Relaxed structures from a DFT study of the etch step (*Si)2(*SiBr)SiBr + HBr(g) → (*Si)(*SiBr)SiBr2 + *SiH (HBr breaking the Si-Si back bond) on Si(100)-(2×1), with one Br on each dimer atom

They can include metastable forms and reference structures, such as a clean host or a free molecule. Learned potentials proposed many of the starting structures, and made any amorphous part.

A slab (Br9H17Si56), relaxed in r2SCAN+rVV10 with the first 32 atoms held:
82
Lattice="10.8715 0 0 0 10.8715 0 0 0 27.5" pbc="T T F"
H 0.806 0.806 6.004
H 6.24 0.804 6
H 1.912 1.912 6.004
H 7.349 1.914 6
H 3.524 3.524 6.004
H 8.958 3.522 6
H 4.63 4.63 6.004
H 10.067 4.632 6
H 0.804 6.24 6
H 6.242 6.242 6.004
H 1.914 7.349 6
H 7.348 7.348 6.004
H 3.522 8.958 6
H 8.959 8.959 6.004
H 4.632 10.067 6
H 10.066 10.066 6.004
Si 0 0 6.927
Si 5.436 0 6.927
Si 2.718 2.718 6.927
Si 8.154 2.718 6.927
Si 0 5.436 6.927
Si 5.436 5.436 6.927
Si 2.718 8.154 6.927
Si 8.154 8.154 6.927
Si 4.077 1.359 8.286
Si 9.513 1.359 8.286
Si 1.359 4.077 8.286
Si 6.795 4.077 8.286
Si 4.077 6.795 8.286
Si 9.513 6.795 8.286
Si 1.359 9.513 8.286
Si 6.795 9.513 8.286
Si 8.139 0.014 9.64
Si 5.452 2.702 9.642
Si 10.849 2.748 9.644
Si 8.185 5.412 9.644
Si 2.686 5.459 9.641
Si 0.022 8.124 9.645
Si 5.421 8.169 9.641
Si 2.733 10.858 9.642
Si 1.356 1.375 10.927
Si 4.058 4.078 10.922
Si 6.814 6.795 10.924
Si 9.514 9.499 10.926
Si 6.812 1.371 11.057
Si 9.536 4.1 11.093
Si 1.334 6.767 11.091
Si 4.065 9.501 11.056
Si 10.87 0.002 12.23
Si 5.437 5.434 12.219
Si 2.688 2.749 12.271
Si 8.183 8.127 12.272
Si 5.441 0 12.409
Si 2.695 8.136 12.448
Si 8.18 2.731 12.458
Si 10.868 5.436 12.566
Si 4.025 1.406 13.65
Si 9.596 1.308 13.715
Si 6.744 4.147 13.691
Si 4.135 6.731 13.688
Si 6.851 9.467 13.661
Si 1.28 9.559 13.697
Si 1.412 3.996 13.859
Si 9.446 6.869 13.854
Si 2.283 0.441 14.874
Si 4.984 3.152 14.877
Si 3.335 4.89 14.912
Si 7.541 5.97 14.945
Si 5.899 7.712 14.878
Si 8.605 10.415 14.891
Si 0.551 2.096 14.991
Si 10.339 8.757 14.976
Br 10.69 5.383 16.483
H 1.24 5.551 16.777
Br 2.941 10.767 16.918
Br 7.978 0.068 16.952
Br 5.428 2.549 16.964
Br 5.437 8.301 16.966
Br 3.255 5.425 17.117
Br 7.564 5.426 17.11
Br 10.858 8.693 17.14
Br 0.106 2.107 17.172

A slab (Br9H17Si56), relaxed in r2SCAN+rVV10 with the first 32 atoms held:
82
Lattice="10.8715 0 0 0 10.8715 0 0 0 27.5" pbc="T T F"
H 0.806 0.806 6.004
H 6.24 0.804 6
H 1.912 1.912 6.004
H 7.349 1.914 6
H 3.524 3.524 6.004
H 8.958 3.522 6
H 4.63 4.63 6.004
H 10.067 4.632 6
H 0.804 6.24 6
H 6.242 6.242 6.004
H 1.914 7.349 6
H 7.348 7.348 6.004
H 3.522 8.958 6
H 8.959 8.959 6.004
H 4.632 10.067 6
H 10.066 10.066 6.004
Si 0 0 6.927
Si 5.436 0 6.927
Si 2.718 2.718 6.927
Si 8.154 2.718 6.927
Si 0 5.436 6.927
Si 5.436 5.436 6.927
Si 2.718 8.154 6.927
Si 8.154 8.154 6.927
Si 4.077 1.359 8.286
Si 9.513 1.359 8.286
Si 1.359 4.077 8.286
Si 6.795 4.077 8.286
Si 4.077 6.795 8.286
Si 9.513 6.795 8.286
Si 1.359 9.513 8.286
Si 6.795 9.513 8.286
Si 8.132 0.022 9.642
Si 5.457 2.696 9.643
Si 10.85 2.74 9.642
Si 8.175 5.414 9.643
Si 2.696 5.458 9.642
Si 0.022 8.132 9.643
Si 5.414 8.176 9.642
Si 2.74 10.85 9.643
Si 1.358 1.36 10.922
Si 4.076 4.077 10.922
Si 6.794 6.795 10.921
Si 9.512 9.513 10.921
Si 6.795 1.359 11.077
Si 9.513 4.077 11.077
Si 1.359 6.795 11.077
Si 4.077 9.512 11.077
Si 0 0.001 12.243
Si 2.717 2.718 12.245
Si 5.435 5.436 12.242
Si 8.153 8.154 12.242
Si 5.436 -0.001 12.474
Si 8.154 2.718 12.474
Si 0 5.436 12.475
Si 2.718 8.153 12.474
Si 9.577 1.292 13.725
Si 4.012 1.423 13.724
Si 1.424 4.013 13.728
Si 6.729 4.142 13.721
Si 4.143 6.729 13.725
Si 9.446 6.86 13.722
Si 6.861 9.447 13.725
Si 1.293 9.578 13.722
Si 2.215 0.502 14.934
Si 0.506 2.21 14.932
Si 4.935 3.219 14.933
Si 3.227 4.928 14.933
Si 7.648 5.94 14.931
Si 5.941 7.649 14.935
Si 10.368 8.657 14.931
Si 8.659 10.365 14.935
Br 5.465 2.702 17.025
Br 10.858 2.712 17.037
Br 2.722 5.44 17.038
Br 8.17 5.435 17.031
Br 0.006 8.129 17.028
Br 5.432 8.157 17.034
Br 2.733 10.851 17.028
Br 8.15 10.87 17.036
H 0.107 5.273 18.481
Br 10.81 5.48 19.88

A slab (Br9H17Si56), relaxed in r2SCAN+rVV10 with the first 32 atoms held:
82
Lattice="10.8715 0 0 0 10.8715 0 0 0 27.5" pbc="T T F"
H 0.806 0.806 6.004
H 6.24 0.804 6
H 1.912 1.912 6.004
H 7.35 1.914 6
H 3.524 3.524 6.004
H 8.958 3.522 6
H 4.63 4.63 6.004
H 10.067 4.632 6
H 0.804 6.24 6
H 6.242 6.242 6.004
H 7.348 7.348 6.004
H 1.914 7.35 6
H 3.522 8.958 6
H 8.959 8.959 6.004
H 4.632 10.067 6
H 10.066 10.066 6.004
Si 0 0 6.927
Si 5.436 0 6.927
Si 2.718 2.718 6.927
Si 8.154 2.718 6.927
Si 0 5.436 6.927
Si 5.436 5.436 6.927
Si 2.718 8.154 6.927
Si 8.154 8.154 6.927
Si 4.077 1.359 8.286
Si 9.513 1.359 8.286
Si 1.359 4.077 8.286
Si 6.795 4.077 8.286
Si 4.077 6.795 8.286
Si 9.513 6.795 8.286
Si 1.359 9.513 8.286
Si 6.795 9.513 8.286
Si 2.728 0.009 9.638
Si 8.121 0.025 9.644
Si 5.443 2.702 9.646
Si 8.206 5.4 9.647
Si 2.694 5.451 9.649
Si 0.027 8.112 9.636
Si 5.417 8.179 9.629
Si 10.854 2.738 9.651
Si 4.064 4.074 10.946
Si 6.821 6.802 10.882
Si 9.51 9.492 10.889
Si 1.362 1.383 10.955
Si 4.088 9.553 11.033
Si 6.776 1.37 11.08
Si 9.543 4.064 11.119
Si 1.353 6.776 11.093
Si 5.461 5.462 12.191
Si 8.164 8.139 12.225
Si 10.846 10.849 12.204
Si 2.721 2.73 12.325
Si 2.711 8.221 12.389
Si 5.424 0.004 12.486
Si 8.125 2.721 12.484
Si 0.048 5.399 12.564
Si 4.171 6.834 13.57
Si 9.508 1.211 13.674
Si 6.687 4.171 13.716
Si 9.415 6.812 13.719
Si 6.861 9.431 13.699
Si 1.267 9.566 13.683
Si 3.973 1.38 13.784
Si 1.436 3.93 13.901
H 3.264 5.785 14.121
Si 0.357 2.129 14.923
Si 5.912 7.68 14.912
Si 10.37 8.583 14.884
Si 8.677 10.286 14.944
Si 2.13 0.443 14.985
Si 5.021 3.107 14.992
Si 7.586 5.956 14.96
Si 3.033 4.26 15.722
Br 6.097 2.205 16.717
Br 10.175 2.953 16.712
Br 3.048 6.208 16.796
Br 10.798 7.888 16.951
Br 5.604 8.469 16.966
Br 2.595 10.402 16.96
Br 7.861 5.551 17.129
Br 8.479 10.651 17.13
Br 2.639 2.932 17.483
